Relaxed surfaces of In2N2MgS2Zn (Pca21)

Miller indices refer to the conventional cell with roughly a = 6.4 Å, b = 15.1 Å, c = 6.0 Å. A slab's termination, or an adsorbate's site, needn't be the most stable one. Unless it was free, the lattice is the bulk crystal's, which may come from another functional.

A (010) slab (8 In, 4 Mg, 8 N, 8 S and 4 Zn atoms), relaxed in r2SCAN with the first 12 atoms held:
32
Lattice="5.9518 0 0 0 6.3576 0 0 0 27.4862" pbc="T T F"
S 2.128 3.623 11.181
S 5.104 5.914 11.181
Mg 5.635 3.528 11.386
Mg 2.66 6.008 11.386
N 2.18 0.534 13.161
N 5.156 2.644 13.161
In 0.031 0.661 13.279
In 3.006 2.518 13.279
In 5.936 3.757 14.845
In 2.96 5.78 14.845
N 2.203 3.716 14.903
N 5.179 5.821 14.903
S 2.128 3.532 7.024
S 5.104 6.005 7.024
Zn 0.039 4.037 7.593
Zn 3.015 5.499 7.593
Zn 5.713 0.501 9.069
Zn 2.737 2.678 9.069
S 2.069 0.472 9.175
S 5.045 2.707 9.175
N 2.212 0.532 16.603
In 5.941 0.574 16.636
In 2.966 2.605 16.636
N 5.188 2.646 16.603
N 2.189 3.708 18.335
In 0.019 3.819 18.277
In 2.994 5.717 18.277
N 5.165 5.828 18.335
Mg 5.793 0.528 19.935
Mg 2.817 2.651 19.935
S 2.201 0.367 20.448
S 5.177 2.812 20.448

A (010) slab (8 In, 4 Mg, 8 N, 8 S and 4 Zn atoms), relaxed in r2SCAN:
32
Lattice="5.9518 0 0 0 6.3576 0 0 0 27.5777" pbc="T T F"
S 2.124 0.326 7.061
S 5.1 2.853 7.061
Zn 0.028 0.866 7.528
Zn 3.003 2.313 7.528
S 2.09 3.59 9.238
S 5.066 5.947 9.238
Mg 5.566 3.538 9.375
Mg 2.59 5.999 9.375
N 2.14 0.52 11.181
N 5.115 2.659 11.181
In 5.944 0.674 11.341
In 2.968 2.505 11.341
In 5.894 3.764 12.872
In 2.918 5.773 12.872
N 2.16 3.71 12.955
N 5.136 5.827 12.955
N 2.16 0.531 14.623
N 5.136 2.648 14.623
In 5.894 0.585 14.706
In 2.918 2.594 14.706
In 5.944 3.853 16.237
In 2.968 5.683 16.237
N 2.14 3.698 16.396
N 5.115 5.838 16.396
Mg 5.566 0.359 18.203
Mg 2.59 2.82 18.203
S 2.09 0.411 18.34
S 5.066 2.768 18.34
Zn 0.028 4.045 20.05
Zn 3.003 5.491 20.05
S 2.124 3.505 20.517
S 5.1 6.032 20.517
